Crystal record: Ca2PtSn (Cmc21)

Ca2PtSn was modelled from Mg2PtSn (Cmc21; itself a constructed crystal) by replacing Mg by Ca.

r2SCAN: meta-GGA DFT (VASP), gave the structure
PBEsol: plane-wave DFT (VASP), relaxed for itself
MACE-MPA-0: machine-learned potential, relaxed for itself

Computing times, on virtual CPUs of a shared Intel Xeon server
Method | k-points | One run
r2SCAN (VASP) | 9×9×4 | not given
r2SCAN (GPAW) | 9×9×4 | 11 min on 8 CPUs
PBEsol (VASP) | 9×9×4 | not given
MACE-MPA-0 | n/a | under 1 s on 1 CPU
One run is the wall time to compute the 8-atom cell from scratch, at fixed geometry with those k-points, plus any analysis of its bands, orbitals and charges, which differs between methods.

The density of states is a broadened average over interpolated bands, and can be 20% or more from the value at the Fermi level itself.

{"space_group": "Cmc21 (No. 36)", "abc_angstrom": [4.707, 10.219, 8.383], "angles": [90, 90, 90], "sites": [["Ca", "4a", 0, 0.055, 0.0016], ["Ca", "4a", 0, 0.6547, 0.3032], ["Sn", "4a", 0, 0.3481, 0.1884], ["Pt", "4a", 0, 0.2353, 0.4874]]}

Formation energy (eV/atom): r2SCAN gives −0.882, PBEsol gives −0.816, MACE-MPA-0 gives −0.819
Volume per atom (Å³): r2SCAN gives 25.20, PBEsol gives 24.44, MACE-MPA-0 gives 25.21
Bulk modulus (GPa): MACE-MPA-0 gives 51
Density of states at E_F (states/eV per atom): r2SCAN gives 0.30, PBEsol gives 0.34

It has no band gap in r2SCAN.

At 0 K, MACE-MPA-0 finds no imaginary vibration in a supercell of 64 atoms.